Relaxed structures from a DFT study of these cases:
- HfI4 adsorbed on a full inhibitor layer of pyridine (bound by pyridine → C5H4N* + ½ H2; 4.7 per nm²) on bare W(110)
- the reaction HfI4 → HfI3* + I* at a full inhibitor layer of pyridine (bound by pyridine → C5H4N* + ½ H2; 4.7 per nm²) on bare W(110)
- the reaction [C5H4N]* + HfI4 → I* + [C5H4N]HfI3* at a full inhibitor layer of pyridine (bound by pyridine → C5H4N* + ½ H2; 4.7 per nm²) on bare W(110)
- HfI4 adsorbed on a full inhibitor layer of pyridine (bound by pyridine → C5H4N* + ½ H2; 4.7 per nm²), less one molecule per cell, on bare W(110)
- the reaction HfI4 → HfI3* + I* at a full inhibitor layer of pyridine (bound by pyridine → C5H4N* + ½ H2; 4.7 per nm²), less one molecule per cell, on bare W(110)
- the reaction HfI4 → HfI4* (between the inhibitors) at a full inhibitor layer of pyridine (bound by pyridine → C5H4N* + ½ H2; 4.7 per nm²), less one molecule per cell, on bare W(110)
- the reaction [C5H4N]* + HfI4 → I* + [C5H4N]HfI3* at a full inhibitor layer of pyridine (bound by pyridine → C5H4N* + ½ H2; 4.7 per nm²), less one molecule per cell, on bare W(110)

They can include metastable forms and reference structures, such as a clean host or a free molecule. Learned potentials proposed many of the starting structures, and made any amorphous part.

A slab (C30H24HfI4N6W84), relaxed in r2SCAN+rVV10 with the first 42 atoms held:
149
Lattice="12.9382 0 0 -5.9863 11.47 0 0 0 30" pbc="T T F"
W 3.862 0.273 6
W 11.586 0.819 6
W 6.373 1.365 6
W 1.159 1.912 6
W 8.883 2.458 6
W 3.669 3.004 6
W -1.545 3.55 6
W 6.179 4.096 6
W 0.965 4.643 6
W 8.69 5.189 6
W 3.476 5.735 6
W -1.738 6.281 6
W 5.986 6.827 6
W 0.772 7.374 6
W 8.497 7.92 6
W 3.283 8.466 6
W -1.931 9.012 6
W 5.793 9.558 6
W 0.579 10.104 6
W -4.635 10.651 6
W 3.09 11.197 6
W 0 0 8.235
W 7.724 0.546 8.235
W 2.51 1.092 8.235
W 10.235 1.639 8.235
W 5.021 2.185 8.235
W -0.193 2.731 8.235
W 7.531 3.277 8.235
W 2.317 3.823 8.235
W 10.042 4.37 8.235
W 4.828 4.916 8.235
W -0.386 5.462 8.235
W 7.338 6.008 8.235
W 2.124 6.554 8.235
W -3.09 7.101 8.235
W 4.635 7.647 8.235
W -0.579 8.193 8.235
W 7.145 8.739 8.235
W 1.931 9.285 8.235
W -3.283 9.832 8.235
W 4.441 10.378 8.235
W -0.772 10.924 8.235
W 3.663 3.034 10.446
W 0.97 4.631 10.445
W 3.122 11.179 10.445
W 3.868 0.288 10.491
W 11.588 0.805 10.486
W 6.397 1.357 10.497
W 1.159 1.902 10.478
W 8.875 2.446 10.48
W -1.548 3.545 10.484
W 6.186 4.059 10.46
W 8.68 5.182 10.484
W 3.474 5.743 10.467
W -1.748 6.283 10.464
W 5.99 6.822 10.49
W 0.76 7.391 10.456
W 8.504 7.939 10.467
W 3.3 8.466 10.479
W -1.907 9.013 10.466
W 5.815 9.54 10.453
W 0.586 10.111 10.485
W -4.622 10.631 10.458
W 2.502 1.127 12.636
W 2.234 3.867 12.641
W -0.396 5.467 12.615
W 7.3 5.992 12.617
W 2.114 6.612 12.621
W -3.105 7.123 12.638
W 7.865 0.523 12.703
W 10.261 1.651 12.671
W 4.879 2.273 12.69
W -0.19 2.806 12.678
W 7.54 3.28 12.743
W 9.969 4.396 12.681
W 4.871 4.927 12.692
W 4.64 7.655 12.668
W -0.583 8.202 12.662
W 7.117 8.698 12.725
W 1.896 9.274 12.683
W -3.242 9.871 12.706
W 4.465 10.37 12.672
W -0.822 10.915 12.675
W 6.936 11.464 12.651
N 5.513 0.898 14.239
C 6.793 1.537 14.234
C 3.801 5.951 14.245
C -1.351 6.477 14.247
N 2.533 5.272 14.325
C -0.271 1.178 14.434
N -2.624 5.806 14.351
N 11.489 1.944 14.457
C 2.434 10.264 14.571
C 4.396 1.658 14.716
C -3.938 9.487 14.699
N 3.786 10.52 14.694
N 7.689 9.097 14.785
C 7.105 2.687 15.014
H 3.56 1.084 15.12
C 4.684 3.029 15.058
H 0.061 7.713 15.332
H 8.103 2.744 15.435
H 3.814 3.585 15.385
C 4.206 6.717 15.386
H 5.229 7.075 15.404
C -0.912 7.231 15.384
H 10.244 3.241 15.513
H 0.854 4.828 15.472
C 1.765 5.417 15.463
H 1.444 0.602 15.602
C 0.532 1.189 15.611
C 11.157 2.662 15.584
H 8.698 5.282 15.57
C 9.63 5.841 15.553
C 5.984 3.397 15.676
H 6.131 4.489 15.653
H 0.597 10.094 15.67
C 1.67 10.23 15.747
H -2.214 10.075 15.839
H 6.028 8.708 15.944
C -3.255 9.775 15.891
C 4.356 10.746 15.885
H 5.412 10.981 15.877
C 7.065 9.012 15.967
C 2.144 6.207 16.509
C 3.394 6.864 16.48
C -2.835 6.505 16.644
C -1.626 7.237 16.553
C 0.151 1.856 16.748
C -1.039 2.614 16.727
C 2.268 10.391 16.99
C -3.904 9.714 17.115
C 3.629 10.671 17.057
C 7.7 9.321 17.156
H 3.742 7.409 17.349
H 1.507 6.26 17.381
H -1.253 7.776 17.416
H 0.769 1.822 17.638
H -1.378 3.163 17.597
H 9.526 6.474 17.559
Hf 5.934 3.185 17.903
H 1.67 10.355 17.891
I 5.128 0.496 17.976
H -3.375 9.972 18.025
H 4.12 10.852 18.004
H 7.156 9.24 18.088
I 6.655 5.885 18.331
I 8.467 2.455 18.762
I 3.408 3.807 18.871

A slab (C30H24HfI4N6W84), relaxed in r2SCAN+rVV10 with the first 42 atoms held:
149
Lattice="12.9382 0 0 -5.9863 11.47 0 0 0 30" pbc="T T F"
W 3.862 0.273 6
W 11.586 0.819 6
W 6.373 1.365 6
W 1.159 1.912 6
W 8.883 2.458 6
W 3.669 3.004 6
W -1.545 3.55 6
W 6.179 4.096 6
W 0.965 4.643 6
W 8.69 5.189 6
W 3.476 5.735 6
W -1.738 6.281 6
W 5.986 6.827 6
W 0.772 7.374 6
W 8.497 7.92 6
W 3.283 8.466 6
W -1.931 9.012 6
W 5.793 9.558 6
W 0.579 10.104 6
W -4.635 10.651 6
W 3.09 11.197 6
W 0 0 8.235
W 7.724 0.546 8.235
W 2.51 1.092 8.235
W 10.235 1.639 8.235
W 5.021 2.185 8.235
W -0.193 2.731 8.235
W 7.531 3.277 8.235
W 2.317 3.823 8.235
W 10.042 4.37 8.235
W 4.828 4.916 8.235
W -0.386 5.462 8.235
W 7.338 6.008 8.235
W 2.124 6.554 8.235
W -3.09 7.101 8.235
W 4.635 7.647 8.235
W -0.579 8.193 8.235
W 7.145 8.739 8.235
W 1.931 9.285 8.235
W -3.283 9.832 8.235
W 4.441 10.378 8.235
W -0.772 10.924 8.235
W 3.667 3.013 10.437
W -1.566 3.558 10.448
W 6.195 4.071 10.444
W 8.496 7.936 10.446
W 3.856 0.259 10.491
W 11.575 0.815 10.502
W 6.36 1.348 10.486
W 1.17 1.925 10.478
W 8.874 2.445 10.492
W 0.964 4.649 10.454
W 8.704 5.182 10.456
W 3.46 5.745 10.455
W -1.732 6.29 10.469
W 5.99 6.81 10.459
W 0.77 7.374 10.457
W 3.29 8.465 10.49
W -1.926 9.019 10.495
W 5.797 9.566 10.461
W 0.576 10.118 10.511
W -4.65 10.658 10.458
W 3.09 11.18 10.493
W 2.449 1.094 12.644
W 4.966 2.16 12.602
W -0.211 2.792 12.628
W 7.52 3.29 12.617
W 10.016 4.346 12.649
W 4.83 4.885 12.627
W -0.366 5.461 12.631
W 7.324 5.957 12.615
W -3.099 7.063 12.637
W 4.685 7.616 12.623
W 7.215 8.738 12.603
W 10.231 1.676 12.705
W 2.313 3.819 12.733
W 2.159 6.547 12.746
W 1.93 9.195 12.668
W -3.263 9.773 12.708
W -5.906 11.425 12.682
W 7.82 0.537 12.833
W -0.574 8.177 12.761
W 4.558 10.311 12.763
W -0.756 10.887 12.762
C 6.601 1.845 14.221
N -2.445 6.016 14.342
C 4.099 6.32 14.331
N 5.51 0.93 14.376
C -1.123 6.583 14.383
C 2.842 9.973 14.368
C 0.849 1.076 14.489
N 0.144 2.267 14.608
C -1.206 9.505 14.558
C 4.045 3.889 14.674
C 4.816 5.092 14.729
N -2.59 9.429 14.695
C 10.668 0.424 14.754
C 9.293 0.874 14.792
C 1.997 5.222 14.844
N 2.716 6.435 14.806
C 2.319 11.268 14.826
C 2.616 3.931 14.887
N 4.135 9.524 14.863
C 5.064 10.54 14.982
H 11.42 1.127 15.064
H 4.511 3.003 15.067
I 7.111 7.377 15.071
H 5.76 5.088 15.244
H 7.79 3.331 15.266
H 8.969 5.005 15.325
H 1.022 5.287 15.301
H 9.109 1.773 15.366
C 6.974 2.62 15.374
H 6.013 10.316 15.445
H 2.186 3.173 15.524
C 9.964 5.41 15.455
H 4.018 0.203 15.633
C 4.877 0.854 15.603
H 0.628 9.6 15.637
H -4.09 11.084 15.607
H 1.587 11.295 15.628
C 1.333 0.523 15.676
C -0.54 6.686 15.666
C -0.446 9.546 15.73
C -0.161 2.797 15.802
H -0.772 3.691 15.78
H 0.412 7.196 15.752
C -3.149 9.285 15.912
H -4.223 9.2 15.953
Hf 4.177 7.636 16.157
C 6.361 2.47 16.582
C 5.287 1.549 16.697
C -2.332 5.438 16.667
C -1.106 6.119 16.786
C 1.063 1.078 16.926
C 0.279 2.223 16.986
C -1.031 9.458 16.988
C -2.407 9.301 17.075
H 6.661 3.067 17.433
H 10.132 4.974 17.523
H 4.759 1.423 17.633
H -0.602 6.2 17.743
H 1.428 0.601 17.827
I 2.21 8.671 17.805
H 0.012 2.682 17.929
H -0.417 9.492 17.876
I 4.415 5.46 17.966
I 6.016 9.101 17.964
H -2.92 9.196 18.023

A slab (C30H24HfI4N6W84), relaxed in r2SCAN+rVV10 with the first 42 atoms held:
149
Lattice="12.9382 0 0 -5.9863 11.47 0 0 0 30" pbc="T T F"
W 3.862 0.273 6
W 11.586 0.819 6
W 6.373 1.365 6
W 1.159 1.912 6
W 8.883 2.458 6
W 3.669 3.004 6
W -1.545 3.55 6
W 6.179 4.096 6
W 0.965 4.643 6
W 8.69 5.189 6
W 3.476 5.735 6
W -1.738 6.281 6
W 5.986 6.827 6
W 0.772 7.374 6
W 8.497 7.92 6
W 3.283 8.466 6
W -1.931 9.012 6
W 5.793 9.558 6
W 0.579 10.104 6
W -4.635 10.651 6
W 3.09 11.197 6
W 0 0 8.235
W 7.724 0.546 8.235
W 2.51 1.092 8.235
W 10.235 1.639 8.235
W 5.021 2.185 8.235
W -0.193 2.731 8.235
W 7.531 3.277 8.235
W 2.317 3.823 8.235
W 10.042 4.37 8.235
W 4.828 4.916 8.235
W -0.386 5.462 8.235
W 7.338 6.008 8.235
W 2.124 6.554 8.235
W -3.09 7.101 8.235
W 4.635 7.647 8.235
W -0.579 8.193 8.235
W 7.145 8.739 8.235
W 1.931 9.285 8.235
W -3.283 9.832 8.235
W 4.441 10.378 8.235
W -0.772 10.924 8.235
W 3.66 3.019 10.439
W 6.18 4.075 10.441
W 3.853 0.266 10.484
W 11.577 0.81 10.5
W 6.342 1.353 10.462
W 1.166 1.925 10.486
W 8.879 2.467 10.473
W -1.55 3.551 10.461
W 0.96 4.658 10.467
W 8.702 5.183 10.454
W 3.467 5.747 10.461
W -1.729 6.268 10.482
W 5.987 6.811 10.462
W 0.777 7.387 10.46
W 8.512 7.921 10.472
W 3.29 8.477 10.51
W -1.929 9.018 10.48
W 5.803 9.56 10.463
W 0.556 10.118 10.484
W -4.639 10.649 10.455
W 3.082 11.181 10.494
W 2.476 1.095 12.643
W 4.944 2.18 12.588
W -0.192 2.749 12.636
W 7.505 3.254 12.593
W 7.327 5.911 12.584
W -3.099 7.095 12.63
W 7.24 8.712 12.626
W 7.79 0.543 12.682
W 10.23 1.611 12.675
W 2.312 3.826 12.729
W 10.04 4.283 12.733
W 4.823 4.931 12.679
W -0.434 5.496 12.685
W 2.083 6.54 12.673
W 4.717 7.627 12.653
W -0.581 8.235 12.666
W 1.982 9.316 12.726
W -3.225 9.82 12.71
W -0.755 10.922 12.746
W -5.888 11.406 12.684
W 4.64 10.285 12.785
C 6.542 1.969 14.18
N 5.592 0.93 14.388
C 0.831 1.052 14.447
C 4.027 6.417 14.362
C -1.748 5.241 14.54
C -1.061 9.349 14.535
C 2.982 9.699 14.514
C 9.087 0.705 14.642
C 2.252 10.963 14.638
C 10.522 0.494 14.735
N 0.093 2.213 14.659
C 1.861 5.279 14.703
N 2.59 6.489 14.7
N -2.435 9.484 14.718
C 3.973 4.01 14.831
N 10.268 4.26 14.824
C 4.725 5.22 14.831
C 2.533 4.01 14.877
I 8.088 7.124 14.892
N 4.357 9.561 14.881
C 5.121 10.689 15.02
H 11.11 1.332 15.093
H 7.533 3.653 15.112
H 4.431 3.12 15.235
H 0.89 5.36 15.175
H 8.713 1.494 15.28
C 6.894 2.788 15.301
H -3.738 11.239 15.341
H 5.669 5.294 15.353
H -0.635 6.851 15.439
H 1.447 11 15.363
C 1.593 0.595 15.526
H 2.072 3.278 15.518
H 0.811 9.116 15.541
C -1.321 6.038 15.622
H 6.059 10.594 15.55
C 5.086 0.765 15.664
C -0.258 9.197 15.677
H -1.648 11.468 15.765
C -0.067 2.71 15.891
H -0.66 3.603 15.984
C -2.953 9.389 15.965
C 9.845 4.01 16.068
Hf 3.408 7.958 16.06
H -4.026 9.487 16.055
H 9.141 3.201 16.196
C 6.426 2.548 16.558
C 5.505 1.485 16.739
C 1.458 1.121 16.812
C -1.71 5.749 16.922
C 0.562 2.161 17.005
C -0.792 9.084 16.953
C -2.173 9.177 17.087
C 10.327 4.716 17.158
H 6.706 3.186 17.389
I 5.759 7.574 17.548
H 2.023 0.705 17.638
H 5.101 1.255 17.716
H -1.292 6.325 17.738
H -0.139 8.923 17.802
I 1.947 6.336 17.924
I 2.761 10.147 17.855
H 0.388 2.601 17.978
H -2.659 9.091 18.051
H 9.999 4.453 18.154

A slab (C30H24N6W84), relaxed in r2SCAN+rVV10 with the first 42 atoms held:
144
Lattice="12.9382 0 0 -5.9863 11.47 0 0 0 25" pbc="T T F"
W 3.862 0.273 6
W 11.586 0.819 6
W 6.373 1.365 6
W 1.159 1.912 6
W 8.883 2.458 6
W 3.669 3.004 6
W -1.545 3.55 6
W 6.179 4.096 6
W 0.965 4.643 6
W 8.69 5.189 6
W 3.476 5.735 6
W -1.738 6.281 6
W 5.986 6.827 6
W 0.772 7.374 6
W 8.497 7.92 6
W 3.283 8.466 6
W -1.931 9.012 6
W 5.793 9.558 6
W 0.579 10.104 6
W -4.635 10.651 6
W 3.09 11.197 6
W 0 0 8.235
W 7.724 0.546 8.235
W 2.51 1.092 8.235
W 10.235 1.639 8.235
W 5.021 2.185 8.235
W -0.193 2.731 8.235
W 7.531 3.277 8.235
W 2.317 3.823 8.235
W 10.042 4.37 8.235
W 4.828 4.916 8.235
W -0.386 5.462 8.235
W 7.338 6.008 8.235
W 2.124 6.554 8.235
W -3.09 7.101 8.235
W 4.635 7.647 8.235
W -0.579 8.193 8.235
W 7.145 8.739 8.235
W 1.931 9.285 8.235
W -3.283 9.832 8.235
W 4.441 10.378 8.235
W -0.772 10.924 8.235
W 3.679 3.009 10.449
W 0.984 4.635 10.434
W 0.771 7.344 10.403
W 3.876 0.278 10.492
W 11.591 0.84 10.476
W 6.37 1.351 10.496
W 1.172 1.925 10.474
W 8.875 2.441 10.505
W -1.557 3.57 10.451
W 6.192 4.066 10.452
W 8.69 5.198 10.482
W 3.481 5.751 10.484
W -1.745 6.292 10.501
W 5.977 6.806 10.47
W 8.497 7.93 10.469
W 3.294 8.45 10.505
W -1.941 9.01 10.492
W 5.8 9.547 10.459
W 0.567 10.12 10.49
W -4.626 10.668 10.452
W 3.085 11.188 10.453
W 4.999 2.166 12.645
W -0.211 2.768 12.644
W 7.517 3.303 12.631
W 7.273 6.028 12.605
W 7.16 8.712 12.569
W 1.853 9.168 12.589
W 4.578 10.407 12.613
W -5.891 11.431 12.649
W 2.472 1.094 12.666
W 10.221 1.695 12.709
W 2.315 3.795 12.7
W 9.949 4.356 12.673
W 4.829 4.897 12.652
W -0.385 5.476 12.65
W 2.09 6.514 12.731
W -0.568 8.202 12.704
W -3.261 9.826 12.686
W -0.802 10.902 12.746
W -3.162 7.1 12.787
W 7.846 0.515 12.857
W 4.668 7.72 12.896
C 2.851 9.881 14.237
C 6.647 1.709 14.252
N 5.476 0.876 14.385
N -2.716 5.589 14.443
C 3.983 6.401 14.371
N -2.896 8.584 14.429
C -1.522 9.035 14.421
N 4.144 9.337 14.426
C 0.95 1.007 14.462
C -1.351 5.946 14.478
N 0.217 2.196 14.603
N 2.613 6.399 14.731
C 10.787 0.181 14.801
C 9.436 0.723 14.807
C 4.187 4.015 14.823
C 4.809 5.295 14.822
C 5.111 10.26 14.824
C 2.398 11.153 14.81
C 2.739 3.934 14.906
C 2.014 5.159 14.882
H 11.572 0.817 15.171
H 4.727 3.183 15.232
H 6.056 9.889 15.203
H 7.929 3.086 15.334
H 1.009 5.152 15.272
H 5.784 5.46 15.263
H 9.295 1.591 15.445
C 7.049 2.453 15.417
H 8.441 5.213 15.44
H 2.32 3.101 15.457
H 8.298 8.219 15.502
H 3.894 0.271 15.588
C 1.336 0.352 15.644
C 4.799 0.857 15.592
C 9.488 5.453 15.599
C -3.62 8.577 15.606
H -4.118 10.887 15.553
H 1.68 11.151 15.626
C -0.985 9.44 15.678
H 0.057 9.734 15.697
C -0.114 2.676 15.819
H -0.722 3.574 15.827
C -0.841 6.326 15.763
H 0.139 6.785 15.813
C 6.402 2.333 16.613
C 5.249 1.502 16.7
C -2.892 5.619 16.826
C -3.079 8.967 16.789
C -1.72 9.384 16.832
C 1.032 0.861 16.901
C -1.552 6.094 16.904
C 0.289 2.044 16.981
H 6.745 2.886 17.479
H 4.689 1.412 17.622
H 9.446 5.476 17.715
H -3.682 8.92 17.687
H 1.348 0.338 17.796
H -1.263 9.649 17.779
H 0.006 2.471 17.935
H -1.117 6.324 17.87

A slab (C30H24HfI4N6W84), relaxed in r2SCAN+rVV10 with the first 42 atoms held:
149
Lattice="12.9382 0 0 -5.9863 11.47 0 0 0 30" pbc="T T F"
W 3.862 0.273 6
W 11.586 0.819 6
W 6.373 1.365 6
W 1.159 1.912 6
W 8.883 2.458 6
W 3.669 3.004 6
W -1.545 3.55 6
W 6.179 4.096 6
W 0.965 4.643 6
W 8.69 5.189 6
W 3.476 5.735 6
W -1.738 6.281 6
W 5.986 6.827 6
W 0.772 7.374 6
W 8.497 7.92 6
W 3.283 8.466 6
W -1.931 9.012 6
W 5.793 9.558 6
W 0.579 10.104 6
W -4.635 10.651 6
W 3.09 11.197 6
W 0 0 8.235
W 7.724 0.546 8.235
W 2.51 1.092 8.235
W 10.235 1.639 8.235
W 5.021 2.185 8.235
W -0.193 2.731 8.235
W 7.531 3.277 8.235
W 2.317 3.823 8.235
W 10.042 4.37 8.235
W 4.828 4.916 8.235
W -0.386 5.462 8.235
W 7.338 6.008 8.235
W 2.124 6.554 8.235
W -3.09 7.101 8.235
W 4.635 7.647 8.235
W -0.579 8.193 8.235
W 7.145 8.739 8.235
W 1.931 9.285 8.235
W -3.283 9.832 8.235
W 4.441 10.378 8.235
W -0.772 10.924 8.235
W 8.885 2.439 10.45
W 0.986 4.622 10.439
W 3.459 5.74 10.45
W -1.724 6.264 10.441
W 0.76 7.391 10.45
W 5.777 9.57 10.438
W 3.866 0.287 10.489
W 11.565 0.802 10.468
W 6.377 1.372 10.529
W 1.173 1.897 10.46
W 3.676 3.009 10.483
W -1.549 3.533 10.468
W 6.174 4.104 10.473
W 8.699 5.213 10.504
W 5.982 6.834 10.499
W 8.483 7.92 10.467
W 3.28 8.472 10.484
W -1.925 8.985 10.464
W 0.571 10.113 10.47
W -4.644 10.644 10.481
W 3.073 11.187 10.492
W -0.123 2.697 12.641
W 7.669 3.294 12.587
W 10.098 4.333 12.643
W -0.391 5.426 12.576
W 2.105 6.56 12.596
W 4.587 7.636 12.597
W -0.574 8.172 12.643
W 7.104 8.706 12.609
W -3.234 9.833 12.634
W 2.573 1.133 12.686
W 10.232 1.589 12.661
W 2.266 3.795 12.653
W 4.901 4.904 12.73
W -3.149 7.166 12.737
W 1.886 9.273 12.724
W 4.444 10.358 12.736
W -0.784 10.89 12.676
W 6.937 11.416 12.67
W 7.632 0.554 12.801
W 4.993 2.182 12.795
W 7.314 5.999 12.817
C -1.526 6.686 14.148
C 3.619 6.08 14.227
N 2.54 5.149 14.31
N -1.822 5.29 14.315
C 7.018 2.061 14.377
N 7.457 7.892 14.525
C -0.728 1.929 14.562
C 8.71 7.311 14.617
N 10.872 1.633 14.71
C 5.204 3.784 14.695
C 2.607 9.731 14.712
N 5.639 2.431 14.77
C 7.963 3.075 14.782
C 7.597 4.435 14.843
C 6.223 4.865 14.758
N 3.92 10.127 14.804
I -4.295 10.986 14.875
H -0.672 8.413 15.108
H 8.927 2.814 15.171
C -0.823 7.336 15.2
H 8.313 5.084 15.324
H 4.361 3.916 15.366
H 5.951 5.671 15.432
C 3.951 6.748 15.44
H 4.73 7.49 15.414
H 5.85 8.783 15.4
H 1.097 4.223 15.464
C 1.911 4.932 15.509
Hf 5.491 0.587 15.643
C -1.618 4.73 15.56
C 6.746 8.237 15.626
C 0.041 2.027 15.736
H 1.104 2.209 15.651
H 10.887 3.754 15.707
C 10.329 1.455 15.923
C 9.131 7.022 15.946
H 0.892 9.175 15.872
C 1.927 9.477 15.908
H 9.29 1.156 15.961
C 4.522 10.278 15.994
H 5.543 10.64 15.967
H -2.86 6.553 16.112
C -0.485 6.693 16.361
C -0.956 5.378 16.562
C 3.356 6.462 16.635
C 2.315 5.514 16.67
C 7.165 7.997 16.901
C -0.53 1.923 16.995
C 11.05 1.643 17.094
I 3.447 2.035 17.108
H 0.028 7.227 17.149
C 8.396 7.346 17.058
C 2.558 9.581 17.14
C 3.886 9.985 17.188
I -1.534 9.946 17.265
H -0.836 4.874 17.513
H 3.675 6.969 17.536
H 1.832 5.236 17.597
H 6.567 8.33 17.74
I 7.21 1.313 17.761
H 0.09 2.043 17.877
H 10.542 1.523 18.042
H 8.788 7.129 18.045
H 2.001 9.383 18.049
H 4.408 10.131 18.125

A slab (C30H24HfI4N6W84), relaxed in r2SCAN+rVV10 with the first 42 atoms held:
149
Lattice="12.9382 0 0 -5.9863 11.47 0 0 0 30" pbc="T T F"
W 3.862 0.273 6
W 11.586 0.819 6
W 6.373 1.365 6
W 1.159 1.912 6
W 8.883 2.458 6
W 3.669 3.004 6
W -1.545 3.55 6
W 6.179 4.096 6
W 0.965 4.643 6
W 8.69 5.189 6
W 3.476 5.735 6
W -1.738 6.281 6
W 5.986 6.827 6
W 0.772 7.374 6
W 8.497 7.92 6
W 3.283 8.466 6
W -1.931 9.012 6
W 5.793 9.558 6
W 0.579 10.104 6
W -4.635 10.651 6
W 3.09 11.197 6
W 0 0 8.235
W 7.724 0.546 8.235
W 2.51 1.092 8.235
W 10.235 1.639 8.235
W 5.021 2.185 8.235
W -0.193 2.731 8.235
W 7.531 3.277 8.235
W 2.317 3.823 8.235
W 10.042 4.37 8.235
W 4.828 4.916 8.235
W -0.386 5.462 8.235
W 7.338 6.008 8.235
W 2.124 6.554 8.235
W -3.09 7.101 8.235
W 4.635 7.647 8.235
W -0.579 8.193 8.235
W 7.145 8.739 8.235
W 1.931 9.285 8.235
W -3.283 9.832 8.235
W 4.441 10.378 8.235
W -0.772 10.924 8.235
W 0.986 4.615 10.435
W 3.461 5.746 10.445
W -1.718 6.269 10.432
W 0.751 7.388 10.428
W 5.793 9.56 10.44
W 3.867 0.285 10.492
W 11.568 0.808 10.458
W 6.379 1.381 10.541
W 1.173 1.897 10.463
W 8.883 2.443 10.456
W 3.666 3.005 10.484
W -1.549 3.535 10.468
W 6.159 4.11 10.493
W 8.703 5.209 10.506
W 5.986 6.839 10.5
W 8.495 7.916 10.5
W 3.282 8.474 10.473
W -1.923 8.99 10.467
W 0.575 10.12 10.472
W -4.636 10.64 10.483
W 3.082 11.196 10.487
W 7.673 3.313 12.616
W 2.293 3.818 12.638
W 10.098 4.375 12.622
W -0.368 5.426 12.563
W 2.069 6.593 12.561
W 4.566 7.606 12.62
W -0.618 8.187 12.646
W 7.102 8.697 12.647
W -3.232 9.84 12.65
W 6.934 11.413 12.648
W 2.56 1.135 12.69
W 10.241 1.618 12.657
W -0.132 2.714 12.652
W 4.884 4.879 12.725
W 1.864 9.298 12.663
W 4.473 10.362 12.685
W -0.788 10.896 12.686
W 7.648 0.559 12.841
W 4.99 2.165 12.797
W 7.282 5.999 12.807
W -3.129 7.149 12.779
C -1.172 6.718 14.222
N 2.683 5.227 14.274
N -1.897 5.483 14.282
C 3.471 6.42 14.269
C 7.03 2.108 14.412
N 7.426 7.69 14.506
C -0.767 1.995 14.594
C 8.794 7.471 14.618
C 2.545 10.081 14.566
N 10.835 1.69 14.717
C 5.149 3.738 14.711
N 3.918 10.234 14.708
N 5.633 2.409 14.771
C 7.926 3.168 14.806
C 7.497 4.526 14.845
C 6.093 4.862 14.79
I -4.364 10.962 14.884
H 8.882 2.931 15.23
H 4.275 3.83 15.343
H 1.469 3.929 15.335
H 8.174 5.216 15.338
H 0.194 7.961 15.327
C 2.13 4.775 15.449
H 5.759 5.665 15.436
C -0.439 7.086 15.394
H 5.602 8.023 15.38
H 10.351 3.939 15.51
C -1.984 4.833 15.504
C 3.531 7.096 15.521
H 3.903 8.103 15.531
C 6.634 7.832 15.604
Hf 5.595 0.568 15.675
H 1.053 2.197 15.717
H 0.73 9.814 15.662
C 1.799 10.003 15.749
C -0.017 2.056 15.778
H 9.231 1.19 15.929
C 10.272 1.485 15.916
C -3.635 7.44 15.94
C 4.505 10.264 15.912
H 5.579 10.413 15.911
H -2.574 7.375 16.085
C -1.324 5.239 16.619
C -0.496 6.378 16.559
C 2.394 5.333 16.66
C 3.09 6.554 16.696
C 7.115 7.771 16.877
C -0.606 1.93 17.026
C 8.499 7.58 17.042
C 2.405 9.947 17.004
C 10.973 1.653 17.102
I 3.427 1.877 17.1
C 3.784 10.076 17.086
I -1.405 9.869 17.273
H 0.063 6.71 17.423
H -1.435 4.659 17.526
H 1.998 4.868 17.553
H 3.197 7.108 17.621
H 6.444 7.9 17.716
I 7.161 1.57 17.834
H 0.002 2.023 17.92
H 1.791 9.823 17.887
H 10.45 1.516 18.04
H 8.939 7.575 18.033
H 4.302 10.082 18.036
